Relaxed structures: Pm-3m LaAlO3(110) on P-4m2 CdZnTe2(100) [zincblende (110)]

4 cells of LaAlO3(110) on 3 of CdZnTe2(100), with [001] along [011]; the film is strained by +3.5% and +1.6% in the plane and −1.1% along its normal. The learned potential PET-MAD placed the film on the substrate, for up to three pairs of terminations. DFT then relaxed up to 6 Å on each side of the interface, with the rest of the substrate held and the rest of the film rigid, and the same atoms of each slab alone.

The interface (28 Al, 15 Cd, 28 La, 84 O, 30 Te and 15 Zn atoms), relaxed in r2SCAN+rVV10:
200
Lattice="4.4305 6.3806 0 -8.861 6.3806 0 0 0 53.76" pbc="T T F"
Te -2.219 4.465 6.94
Te 2.211 4.465 6.94
Te -2.219 10.846 6.94
Cd -4.434 5.92 7.659
Cd -0.004 5.92 7.659
Cd -4.434 12.3 7.659
Zn -2.218 3.23 9.245
Zn 2.213 3.23 9.245
Zn -2.218 9.61 9.245
Te -0.003 1.747 9.305
Te -4.434 8.128 9.305
Te -0.003 8.128 9.305
Cd 0 0 11.509
Te -2.215 4.653 11.509
Te 2.215 4.653 11.509
Cd -4.43 6.381 11.509
Cd 0 6.381 11.509
Te -2.215 11.034 11.509
Te 0 1.727 13.724
Zn -2.215 3.19 13.724
Zn 2.215 3.19 13.724
Te -4.431 8.108 13.724
Te 0 8.108 13.724
Zn -2.215 9.571 13.724
Cd 0 0 15.939
Te -2.215 4.653 15.939
Te 2.215 4.653 15.939
Cd -4.43 6.381 15.939
Cd 0 6.381 15.939
Te -2.215 11.034 15.939
Te 0 1.727 18.154
Zn -2.215 3.19 18.154
Zn 2.215 3.19 18.154
Te -4.431 8.108 18.154
Te 0 8.108 18.154
Zn -2.215 9.571 18.154
Cd 0 0 20.37
Te -2.215 4.653 20.37
Te 2.215 4.653 20.37
Cd -4.43 6.381 20.37
Cd 0 6.381 20.37
Te -2.215 11.034 20.37
Zn -2.2 3.133 22.544
Te -0.023 8.132 22.518
Te -4.425 8.127 22.555
Zn -6.634 9.575 22.599
Zn -2.241 9.623 22.59
Te 0.021 1.688 22.664
Cd 0.105 6.183 24.526
Te -2.204 4.664 24.681
Cd -4.412 6.303 24.657
Te -2.336 11.189 24.768
Te 2.347 4.572 24.884
Cd -0.167 0.265 25.126
Zn -2.084 9.09 26.247
Te 0.125 7.935 26.64
Zn -2.533 3.382 26.95
Te -4.185 7.817 27.01
Zn -6.384 9.432 27.085
Te -0.176 2.09 27.299
O -3.099 3.636 28.827
O -5.666 9.94 28.791
O -0.922 6.406 29.139
O -7.387 6.478 29.078
La 1.006 7.566 29.85
La -3.426 10.774 29.898
La -1.101 4.307 30.001
La -5.577 7.508 30.032
O -1.023 9.062 29.97
Al 0.138 1.027 30.052
Al -4.285 4.258 30.084
O 3.39 5.88 30.074
Al -2.102 7.368 30.122
O 1.073 2.759 30.216
Al 2.301 4.256 30.157
O -3.429 5.981 30.172
O -1.232 1.893 31.114
O -5.673 5.078 31.083
O 1.061 5.276 31.08
O -3.338 8.455 31.064
O -3.353 3.54 31.441
O -5.554 9.937 31.463
O -7.834 6.782 31.551
O -1.225 6.822 31.615
Al -2.184 2.676 32.615
O -1.012 4.256 32.589
Al -6.626 5.875 32.643
La 3.335 5.948 32.625
O -5.43 7.432 32.592
Al -4.372 9.091 32.628
La -1.099 9.11 32.616
La 1.142 2.676 32.694
La -3.278 5.875 32.701
Al 0.036 5.913 32.654
O 1.134 7.489 32.691
O -3.285 10.678 32.674
O -1.004 1.849 33.88
O -5.442 5.041 33.881
O 1.226 5.034 33.865
O -3.197 8.223 33.86
O -3.197 3.482 34.02
O -5.438 9.773 34.041
O -0.99 6.564 34.098
O -7.61 6.655 34.065
Al 0.042 1.098 35.289
O 1.151 2.693 35.289
Al -4.388 4.289 35.289
La -1.064 4.289 35.289
Al 2.257 4.289 35.289
O -3.279 5.883 35.289
O 3.367 5.883 35.289
La -5.494 7.479 35.289
Al -2.173 7.479 35.289
La 1.151 7.479 35.289
O -1.064 9.073 35.289
La -3.279 10.669 35.289
O -1.064 1.896 36.61
O -3.281 3.492 36.609
O -5.495 5.086 36.61
O 1.151 5.086 36.61
O -7.712 6.682 36.609
O -1.066 6.682 36.609
O -3.28 8.276 36.61
O -5.497 9.872 36.609
Al -2.173 2.693 37.929
La 1.151 2.693 37.929
O -1.064 4.288 37.929
Al -6.604 5.884 37.929
La -3.279 5.884 37.929
Al 0.042 5.884 37.929
La 3.367 5.884 37.929
O -5.494 7.478 37.929
O 1.151 7.478 37.929
Al -4.388 9.074 37.929
La -1.064 9.074 37.929
O -3.279 10.668 37.929
O -1.066 1.896 39.249
O -3.28 3.491 39.25
O -5.497 5.087 39.249
O 1.149 5.087 39.249
O -7.71 6.681 39.25
O -1.064 6.681 39.25
O -3.281 8.277 39.249
O -5.495 9.872 39.25
Al 0.042 1.098 40.569
O 1.151 2.693 40.569
Al -4.388 4.289 40.569
La -1.064 4.289 40.57
Al 2.257 4.289 40.569
O -3.279 5.883 40.569
O 3.367 5.883 40.569
La -5.494 7.479 40.57
Al -2.173 7.479 40.569
La 1.151 7.479 40.57
O -1.064 9.073 40.569
La -3.279 10.669 40.57
O -3.191 3.421 41.783
O -7.622 6.612 41.783
O -0.976 6.612 41.783
O -5.406 9.802 41.783
O -0.996 1.842 41.978
O -5.426 5.033 41.978
O 1.22 5.033 41.978
O -3.211 8.223 41.978
Al -2.174 2.695 43.215
La 1.116 2.725 43.196
O -1.036 4.267 43.22
Al -6.604 5.886 43.215
La -3.314 5.915 43.196
Al 0.041 5.886 43.215
La 3.332 5.915 43.196
O -5.466 7.457 43.22
O 1.179 7.457 43.22
Al -4.389 9.076 43.215
La -1.099 9.105 43.196
O -3.251 10.648 43.22
O -3.397 3.574 44.301
O -7.828 6.764 44.301
O -1.182 6.764 44.301
O -5.612 9.954 44.301
O -1.157 1.962 44.749
O -5.588 5.153 44.749
O 1.058 5.153 44.749
O -3.373 8.343 44.749
Al 0.162 1.014 45.748
Al -4.269 4.205 45.748
Al 2.377 4.205 45.748
Al -2.053 7.395 45.748
O 1.098 2.732 45.834
O -3.332 5.923 45.834
O 3.313 5.923 45.834
O -1.117 9.113 45.834
La -1.166 4.389 45.907
La -5.597 7.579 45.907
La 1.049 7.579 45.907
La -3.382 10.77 45.907
O -3.056 3.348 46.837
O -7.487 6.538 46.837
O -0.841 6.538 46.837
O -5.271 9.729 46.837

The strained slab of Pm-3m LaAlO3(110) alone (28 Al, 28 La and 84 O atoms), relaxed in r2SCAN+rVV10:
140
Lattice="4.4305 6.3806 0 -8.861 6.3806 0 0 0 32" pbc="T T F"
O -3.05 3.348 7.095
O -7.48 6.538 7.095
O -0.835 6.538 7.095
O -5.265 9.728 7.095
La -1.145 4.366 8.005
La -5.575 7.556 8.005
La 1.071 7.556 8.005
La -3.36 10.746 8.005
O 1.093 2.741 8.08
O -3.338 5.931 8.08
O 3.308 5.931 8.08
O -1.123 9.121 8.08
Al 0.171 1.007 8.172
Al -4.26 4.197 8.172
Al 2.386 4.197 8.172
Al -2.045 7.387 8.172
O -1.154 1.967 9.162
O -5.585 5.157 9.162
O 1.061 5.157 9.162
O -3.369 8.347 9.162
O -3.398 3.582 9.625
O -7.828 6.772 9.625
O -1.182 6.772 9.625
O -5.613 9.962 9.625
Al -2.169 2.695 10.707
La 1.125 2.714 10.729
O -1.032 4.268 10.691
Al -6.599 5.885 10.707
La -3.305 5.904 10.729
Al 0.046 5.885 10.707
La 3.341 5.904 10.729
O -5.462 7.458 10.691
O 1.184 7.458 10.691
Al -4.384 9.075 10.707
La -1.09 9.094 10.729
O -3.247 10.649 10.691
O -0.987 1.839 11.94
O -5.417 5.029 11.94
O 1.228 5.029 11.94
O -3.202 8.22 11.94
O -3.184 3.421 12.139
O -7.614 6.611 12.139
O -0.968 6.611 12.139
O -5.399 9.802 12.139
Al 0.047 1.097 13.36
O 1.157 2.691 13.36
Al -4.383 4.287 13.36
La -1.058 4.287 13.361
Al 2.263 4.287 13.36
O -3.274 5.882 13.36
O 3.372 5.882 13.36
La -5.489 7.478 13.361
Al -2.168 7.478 13.36
La 1.157 7.478 13.361
O -1.058 9.072 13.36
La -3.274 10.668 13.361
O -1.059 1.894 14.681
O -3.276 3.49 14.681
O -5.489 5.085 14.681
O 1.156 5.085 14.681
O -7.706 6.681 14.681
O -1.061 6.68 14.681
O -3.274 8.275 14.681
O -5.491 9.871 14.681
Al -2.168 2.692 16
La 1.157 2.692 16.001
O -1.059 4.286 16
Al -6.598 5.882 16
La -3.274 5.882 16.001
Al 0.047 5.882 16
La 3.372 5.882 16.001
O -5.489 7.477 16
O 1.157 7.477 16
Al -4.383 9.073 16
La -1.058 9.073 16.001
O -3.274 10.667 16
O -1.061 1.895 17.32
O -3.274 3.49 17.321
O -5.491 5.085 17.32
O 1.155 5.085 17.32
O -7.705 6.68 17.321
O -1.059 6.68 17.321
O -3.276 8.276 17.32
O -5.489 9.87 17.321
Al 0.047 1.097 18.64
O 1.157 2.691 18.64
Al -4.383 4.287 18.64
La -1.058 4.287 18.641
Al 2.263 4.287 18.64
O -3.274 5.882 18.64
O 3.372 5.882 18.64
La -5.489 7.478 18.641
Al -2.168 7.478 18.64
La 1.157 7.478 18.641
O -1.058 9.072 18.64
La -3.274 10.668 18.641
O -3.186 3.42 19.854
O -7.616 6.61 19.854
O -0.971 6.61 19.854
O -5.401 9.8 19.854
O -0.99 1.841 20.05
O -5.421 5.031 20.05
O 1.225 5.031 20.05
O -3.206 8.222 20.05
Al -2.168 2.694 21.286
La 1.122 2.724 21.267
O -1.03 4.266 21.291
Al -6.599 5.884 21.286
La -3.309 5.914 21.267
Al 0.047 5.884 21.286
La 3.337 5.914 21.267
O -5.461 7.456 21.291
O 1.185 7.456 21.291
Al -4.384 9.075 21.286
La -1.094 9.104 21.267
O -3.246 10.646 21.291
O -3.392 3.572 22.372
O -7.822 6.762 22.372
O -1.177 6.762 22.372
O -5.607 9.953 22.372
O -1.152 1.961 22.82
O -5.583 5.151 22.82
O 1.063 5.151 22.82
O -3.367 8.342 22.82
Al 0.167 1.013 23.82
Al -4.263 4.203 23.82
Al 2.383 4.203 23.82
Al -2.048 7.394 23.82
O 1.104 2.731 23.905
O -3.327 5.921 23.905
O 3.319 5.921 23.905
O -1.112 9.112 23.905
La -1.161 4.387 23.979
La -5.591 7.578 23.979
La 1.054 7.578 23.979
La -3.376 10.768 23.979
O -3.051 3.347 24.908
O -7.481 6.537 24.908
O -0.836 6.537 24.908
O -5.266 9.727 24.908

The interface (28 Al, 15 Cd, 28 La, 84 O, 30 Te and 15 Zn atoms), relaxed in r2SCAN+rVV10:
200
Lattice="4.4305 6.3806 0 -8.861 6.3806 0 0 0 53.76" pbc="T T F"
Te -0.002 1.645 6.83
Te -4.432 8.025 6.83
Te -0.002 8.025 6.83
Zn -2.219 2.778 7.619
Zn -6.649 9.159 7.619
Zn -2.218 9.159 7.619
Cd 0.002 0.088 9.174
Cd -4.429 6.468 9.174
Cd 0.001 6.468 9.174
Te -2.216 4.718 9.344
Te 2.215 4.718 9.344
Te -2.216 11.098 9.344
Te 0 1.727 11.499
Zn -2.215 3.19 11.499
Zn 2.215 3.19 11.499
Te -4.431 8.108 11.499
Te 0 8.108 11.499
Zn -2.215 9.571 11.499
Cd 0 0 13.714
Te -2.215 4.653 13.714
Te 2.215 4.653 13.714
Cd -4.43 6.381 13.714
Cd 0 6.381 13.714
Te -2.215 11.034 13.714
Te 0 1.727 15.929
Zn -2.215 3.19 15.929
Zn 2.215 3.19 15.929
Te -4.431 8.108 15.929
Te 0 8.108 15.929
Zn -2.215 9.571 15.929
Cd 0 0 18.145
Te -2.215 4.653 18.145
Te 2.215 4.653 18.145
Cd -4.43 6.381 18.145
Cd 0 6.381 18.145
Te -2.215 11.034 18.145
Te 0 1.727 20.36
Zn -2.215 3.19 20.36
Zn 2.215 3.19 20.36
Te -4.431 8.108 20.36
Te 0 8.108 20.36
Zn -2.215 9.571 20.36
Te 2.214 4.691 22.53
Cd -4.391 6.303 22.509
Te -2.235 11.073 22.483
Cd -0.026 0.083 22.629
Te -2.176 4.622 22.634
Cd 0.004 6.419 22.61
Te -4.38 8.141 24.605
Zn -6.615 9.507 24.637
Zn -2.091 9.468 24.554
Te -0.083 1.846 24.874
Te 0.092 8.011 24.925
Zn -2.357 3.394 25.02
Cd -4.35 12.274 26.321
Te -2.042 10.919 26.647
Cd -4.692 6.62 26.848
Te 2.374 4.299 26.971
Cd 0.188 6.092 27.037
Te -2.404 4.959 27.194
O 1.139 6.522 28.989
O -5.292 6.612 29.002
O -0.729 3.136 29.192
O -3.11 9.445 29.23
La -5.611 4.22 29.927
La -1.181 1.037 30.026
La 1.103 4.164 30.117
O -7.659 5.704 30.087
La -3.291 7.335 30.121
O -3.237 2.529 30.178
Al -2.046 4.049 30.166
O -1.141 5.799 30.247
Al -6.477 7.284 30.214
Al -4.287 10.392 30.238
Al 0.131 7.27 30.262
O -5.624 9.015 30.259
O 1.004 1.728 31.206
O -3.425 4.931 31.2
O 3.324 5.095 31.179
O -1.126 8.289 31.187
O -5.558 6.587 31.589
O 1.075 6.577 31.616
O -1.164 3.45 31.667
O -3.422 9.828 31.721
La -3.294 2.59 32.739
O 1.243 4.073 32.712
Al -4.379 5.703 32.73
Al 2.289 5.734 32.746
La -7.72 5.75 32.735
O -3.196 7.274 32.703
O -1.06 0.951 32.772
Al 0.045 2.526 32.755
O -5.49 4.135 32.792
La -1.051 5.708 32.804
La -5.481 8.906 32.813
Al -2.153 8.938 32.761
O -3.196 4.868 33.985
O -7.637 8.057 33.993
O -0.963 8.061 33.975
O -5.387 11.254 33.973
O -5.382 6.5 34.147
O -0.939 3.299 34.18
O 1.237 6.413 34.169
O -3.18 9.592 34.207
La -1.042 0.934 35.404
O -3.257 2.528 35.403
La -5.473 4.124 35.404
Al -2.151 4.124 35.403
La 1.173 4.124 35.404
O -7.688 5.719 35.403
O -1.042 5.719 35.403
Al -6.582 7.315 35.403
La -3.257 7.315 35.404
Al 0.064 7.315 35.403
O -5.473 8.909 35.403
Al -4.367 10.505 35.403
O 1.173 1.732 36.724
O -1.044 3.327 36.723
O -3.258 4.922 36.724
O 3.388 4.922 36.724
O -5.475 6.518 36.723
O 1.171 6.518 36.723
O -1.042 8.112 36.724
O -3.259 9.708 36.723
O -1.042 0.933 38.043
La -3.257 2.529 38.044
Al 0.064 2.529 38.043
O -5.473 4.123 38.043
O 1.173 4.123 38.043
La -7.688 5.72 38.044
Al -4.367 5.72 38.043
La -1.042 5.719 38.044
Al 2.279 5.72 38.043
O -3.257 7.314 38.043
La -5.473 8.91 38.044
Al -2.151 8.91 38.043
O 1.171 1.732 39.363
O -1.042 3.327 39.364
O -3.26 4.922 39.363
O 3.386 4.922 39.363
O -5.473 6.517 39.364
O 1.173 6.517 39.364
O -1.044 8.113 39.363
O -3.258 9.707 39.364
La -1.042 0.934 40.684
O -3.257 2.528 40.683
La -5.473 4.124 40.684
Al -2.151 4.124 40.683
La 1.173 4.124 40.684
O -7.688 5.719 40.683
O -1.042 5.719 40.683
Al -6.582 7.315 40.683
La -3.257 7.315 40.684
Al 0.064 7.315 40.683
O -5.473 8.909 40.683
Al -4.367 10.505 40.683
O -0.954 3.257 41.897
O -5.385 6.447 41.897
O 1.261 6.447 41.897
O -3.169 9.638 41.897
O -3.189 4.868 42.093
O -7.62 8.059 42.093
O -0.974 8.059 42.093
O -5.404 11.249 42.093
O -1.014 0.912 43.334
Al 0.063 2.531 43.329
La -3.292 2.561 43.31
O -5.445 4.103 43.334
O 1.201 4.103 43.334
Al -4.367 5.721 43.329
Al 2.278 5.721 43.329
La -7.723 5.751 43.31
La -1.077 5.751 43.31
O -3.229 7.293 43.334
La -5.508 8.941 43.31
Al -2.152 8.912 43.329
O -1.16 3.409 44.415
O -5.591 6.599 44.415
O 1.055 6.599 44.415
O -3.376 9.79 44.415
O 1.079 1.798 44.863
O -3.351 4.989 44.863
O 3.295 4.989 44.863
O -1.136 8.179 44.863
O -3.311 2.568 45.948
Al -2.032 4.04 45.862
O -7.741 5.758 45.948
O -1.095 5.758 45.948
Al -6.462 7.231 45.862
Al 0.184 7.231 45.862
O -5.526 8.949 45.948
Al -4.247 10.421 45.862
La -1.145 1.034 46.021
La -5.575 4.224 46.021
La 1.071 4.224 46.021
La -3.36 7.415 46.021
O -0.819 3.184 46.951
O -5.25 6.374 46.951
O 1.396 6.374 46.951
O -3.034 9.565 46.951
